Relaxed structures: Pm-3m BaZrO3(110) on Cc Cu2SiS3(010)

3 cells of BaZrO3(110) on 2 of Cu2SiS3(010), with [1-11] along [101]; the film is strained by +1.1% and −1.0% in the plane and +0.0% along its normal. The learned potential PET-MAD placed the film on the substrate, for up to three pairs of terminations. DFT then relaxed up to 6 Å on each side of the interface, with the rest of the substrate held and the rest of the film rigid, and the same atoms of each slab alone.

The interface (21 Ba, 32 Cu, 63 O, 48 S, 16 Si and 21 Zr atoms), relaxed in r2SCAN+rVV10:
201
Lattice="4.2906 5.9656 0 -8.2422 5.9656 0 0 0 56" pbc="T T F"
S 0.128 2.326 6.865
S -1.847 8.292 6.865
S -4.173 5.192 6.997
S 2.093 5.192 6.997
Cu -0.395 0.334 7.743
Si -4.512 3.282 7.712
Si 1.754 3.282 7.712
Cu -2.371 6.299 7.743
Cu -0.787 2.967 8.847
Cu -2.763 8.933 8.847
S -3.074 2.322 8.882
S -5.05 8.287 8.882
Cu -5.047 5.957 8.973
Cu 1.22 5.957 8.973
S -7.241 5.27 9.149
S -0.974 5.27 9.149
Cu -4.102 2.993 10.788
Si -8.145 6.096 10.838
Si -1.879 6.096 10.838
Cu -6.078 8.959 10.788
S 0.008 2.228 10.875
S -3.974 5.309 10.945
S 2.293 5.309 10.945
S -1.968 8.194 10.875
S -7.11 5.3 12.633
S -0.844 5.3 12.633
Si -5.024 6.106 12.732
Si 1.243 6.106 12.732
S -5.111 8.199 12.726
S 1.155 8.199 12.726
Cu -0.987 2.99 12.763
Cu -2.963 8.956 12.763
S -4.135 5.275 14.437
S 2.131 5.275 14.437
Cu -0.013 0.014 14.504
Cu -1.989 5.98 14.504
Cu -4.134 2.997 14.618
Cu 2.132 2.997 14.618
S -0.014 2.292 14.685
S -1.99 8.258 14.685
Si -0.903 3.124 16.39
S -0.99 5.216 16.395
Cu -5.108 5.973 16.359
Cu 1.159 5.973 16.359
Si -2.878 9.089 16.39
S -2.966 11.182 16.395
S -2.989 2.317 16.489
S -4.965 8.283 16.489
S 0.144 2.317 18.167
S -1.832 8.283 18.167
Cu 0.001 0.007 18.296
Si -4.036 3.124 18.265
Si 2.231 3.124 18.265
S -4.123 5.216 18.26
S 2.143 5.216 18.26
Cu -1.975 5.973 18.296
S -3.147 2.292 19.97
Cu -1.001 2.997 20.037
S -5.123 8.258 19.97
Cu -2.976 8.963 20.037
S -7.269 5.275 20.218
S -1.002 5.275 20.218
Cu -5.122 5.98 20.151
Cu 1.145 5.98 20.151
Si 0.085 0.141 21.924
S -0.002 2.234 21.929
Cu -4.12 2.99 21.892
Cu 2.146 2.99 21.892
Si -1.891 6.106 21.924
S -1.978 8.199 21.929
S -3.977 5.3 22.022
S 2.289 5.3 22.022
S -7.15 5.333 23.722
S -0.831 5.259 23.666
Si -5.041 6.101 23.776
Si 1.26 6.076 23.819
S -5.155 8.2 23.847
S 1.196 8.178 23.813
Cu -3.049 9.018 23.758
Cu -0.925 2.946 23.914
Cu -2.103 6.075 25.361
S -4.174 5.208 25.454
S 2.152 5.238 25.536
S -1.965 8.32 25.605
Cu 0.017 0.054 25.669
Cu 0.221 8.894 25.75
S -0.002 2.36 25.927
Cu -6.026 8.735 25.909
Cu -5.8 5.96 26.825
Cu 0.923 6.618 26.842
S -1.045 5.577 27.277
Si -2.929 8.694 27.424
Si -0.931 3.495 27.459
S -3.306 10.804 27.559
S -2.968 2.674 27.802
S -4.854 7.795 27.786
O -2.051 8.215 28.737
O -0.286 3.442 28.965
Ba -5.217 4.426 29.922
O -6.852 6.256 29.863
Ba 0.246 6.377 30.229
Ba 1.735 2.636 30.301
O -2.614 5.384 30.286
Zr -1.854 3.365 30.398
Zr -3.176 7.448 30.369
Zr -4.237 11.509 30.414
O -1.417 1.329 30.455
O -3.876 9.43 30.562
O -3.431 2.881 31.63
O 2.104 4.924 31.658
O -4.645 6.878 31.706
O -1.794 7.799 31.723
O -0.614 3.914 31.822
O -7.77 5.808 32.233
O 1.562 2.441 33.244
Zr -6.05 6.404 33.241
Ba -1.265 1.431 33.323
O -5.368 4.417 33.261
Zr 0.924 4.448 33.253
Ba -2.578 5.43 33.281
O 0.203 6.421 33.298
Zr -0.421 8.415 33.262
Ba -3.899 9.403 33.31
O -3.32 2.936 34.746
O -0.516 3.93 34.746
O 2.288 4.925 34.746
O -7.441 5.919 34.746
O -4.637 6.913 34.746
O -1.833 7.907 34.746
O -1.259 1.445 36.229
Ba 1.545 2.439 36.229
Zr -1.918 3.433 36.229
Ba -5.38 4.427 36.229
O -2.577 5.422 36.229
Zr 3.69 5.422 36.229
Ba 0.227 6.416 36.229
Zr -3.235 7.41 36.229
O -3.894 9.399 36.229
O -3.32 2.936 37.713
O -0.516 3.93 37.713
O 2.288 4.925 37.713
O -7.441 5.919 37.713
O -4.637 6.913 37.713
O -1.833 7.907 37.713
Ba -1.259 1.445 39.197
O 1.545 2.439 39.197
O -5.38 4.427 39.197
Zr 0.886 4.427 39.197
Ba -2.577 5.422 39.197
Zr -6.039 6.416 39.197
O 0.227 6.416 39.197
Zr -0.431 8.405 39.197
Ba -3.894 9.399 39.197
O -3.32 2.936 40.68
O -0.516 3.93 40.68
O 2.288 4.925 40.68
O -7.441 5.919 40.68
O -4.637 6.913 40.68
O -1.833 7.907 40.68
O -1.259 1.445 42.164
Ba 1.545 2.439 42.164
Zr -1.918 3.433 42.164
Ba -5.38 4.427 42.164
O -2.577 5.422 42.164
Zr 3.69 5.422 42.164
Ba 0.227 6.416 42.164
Zr -3.235 7.41 42.164
O -3.894 9.399 42.164
O -3.32 2.936 43.647
O -0.516 3.93 43.647
O 2.288 4.925 43.647
O -7.441 5.919 43.647
O -4.637 6.913 43.647
O -1.833 7.907 43.647
Ba -1.255 1.454 45.096
O 1.528 2.431 45.143
O -5.397 4.42 45.143
Zr 0.92 4.441 45.145
Ba -2.572 5.431 45.096
Zr -6.005 6.43 45.145
O 0.211 6.408 45.143
Zr -0.397 8.418 45.145
Ba -3.89 9.409 45.096
O -0.692 3.865 46.429
O -7.618 5.854 46.429
O -2.01 7.842 46.429
O -3.455 2.873 46.75
O 2.153 4.862 46.75
O -4.772 6.85 46.75
Ba 1.608 2.445 48.147
Zr -1.702 3.516 48.076
Ba -5.317 4.434 48.147
Zr 3.906 5.505 48.076
Ba 0.291 6.423 48.147
Zr -3.019 7.493 48.076
O -1.422 1.388 48.204
O -2.739 5.365 48.204
O -4.056 9.343 48.204
O -0.19 4.027 49.142
O -7.115 6.015 49.142
O -1.507 8.004 49.142

The strained slab of Pm-3m BaZrO3(110) alone (21 Ba, 63 O and 21 Zr atoms), relaxed in r2SCAN+rVV10:
105
Lattice="4.2906 5.9656 0 -8.2422 5.9656 0 0 0 33.6" pbc="T T F"
O -0.207 4.014 6.86
O -7.132 6.002 6.86
O -1.524 7.991 6.86
O -1.42 1.379 7.803
Ba 1.601 2.433 7.837
Ba -5.324 4.421 7.837
O -2.738 5.356 7.802
Ba 0.284 6.41 7.837
O -4.054 9.333 7.803
Zr -1.712 3.501 7.932
Zr 3.895 5.489 7.932
Zr -3.03 7.478 7.932
O -3.458 2.865 9.245
O 2.15 4.854 9.245
O -4.774 6.842 9.245
O -0.697 3.856 9.578
O -7.622 5.845 9.578
O -2.014 7.833 9.577
Ba -1.254 1.446 10.903
O 1.532 2.422 10.858
O -5.394 4.411 10.858
Zr 0.919 4.429 10.852
Ba -2.571 5.423 10.903
Zr -6.006 6.417 10.852
O 0.215 6.399 10.858
Zr -0.398 8.406 10.852
Ba -3.888 9.4 10.903
O -3.319 2.927 12.35
O -0.515 3.921 12.35
O 2.289 4.916 12.35
O -7.44 5.91 12.35
O -4.636 6.904 12.35
O -1.832 7.898 12.35
O -1.258 1.436 13.834
Ba 1.546 2.43 13.834
Zr -1.917 3.424 13.834
Ba -5.379 4.418 13.834
O -2.575 5.413 13.834
Zr 3.691 5.413 13.834
Ba 0.229 6.407 13.834
Zr -3.234 7.401 13.834
O -3.892 9.39 13.834
O -3.319 2.927 15.317
O -0.515 3.921 15.317
O 2.289 4.916 15.317
O -7.44 5.91 15.317
O -4.636 6.904 15.317
O -1.832 7.898 15.317
Ba -1.258 1.436 16.801
O 1.546 2.43 16.801
O -5.379 4.418 16.801
Zr 0.887 4.418 16.801
Ba -2.575 5.413 16.801
Zr -6.038 6.407 16.801
O 0.229 6.407 16.801
Zr -0.43 8.396 16.801
Ba -3.892 9.39 16.801
O -3.319 2.927 18.284
O -0.515 3.921 18.284
O 2.289 4.916 18.284
O -7.44 5.91 18.284
O -4.636 6.904 18.284
O -1.832 7.898 18.284
O -1.258 1.436 19.768
Ba 1.546 2.43 19.768
Zr -1.917 3.424 19.768
Ba -5.379 4.418 19.768
O -2.575 5.413 19.768
Zr 3.691 5.413 19.768
Ba 0.229 6.407 19.768
Zr -3.234 7.401 19.768
O -3.892 9.39 19.768
O -3.319 2.927 21.251
O -0.515 3.921 21.251
O 2.289 4.916 21.251
O -7.44 5.91 21.251
O -4.636 6.904 21.251
O -1.832 7.898 21.251
Ba -1.254 1.445 22.701
O 1.529 2.422 22.747
O -5.396 4.41 22.747
Zr 0.922 4.432 22.749
Ba -2.571 5.423 22.701
Zr -6.003 6.421 22.749
O 0.212 6.399 22.747
Zr -0.395 8.409 22.749
Ba -3.888 9.4 22.701
O -0.691 3.856 24.033
O -7.616 5.845 24.033
O -2.008 7.833 24.033
O -3.453 2.864 24.354
O 2.154 4.853 24.354
O -4.771 6.841 24.354
Zr -1.701 3.507 25.68
Zr 3.907 5.496 25.68
Zr -3.018 7.484 25.68
O -1.42 1.379 25.808
Ba 1.609 2.436 25.751
Ba -5.316 4.425 25.751
O -2.738 5.356 25.808
Ba 0.292 6.413 25.751
O -4.055 9.334 25.808
O -0.188 4.018 26.747
O -7.113 6.006 26.747
O -1.506 7.995 26.747
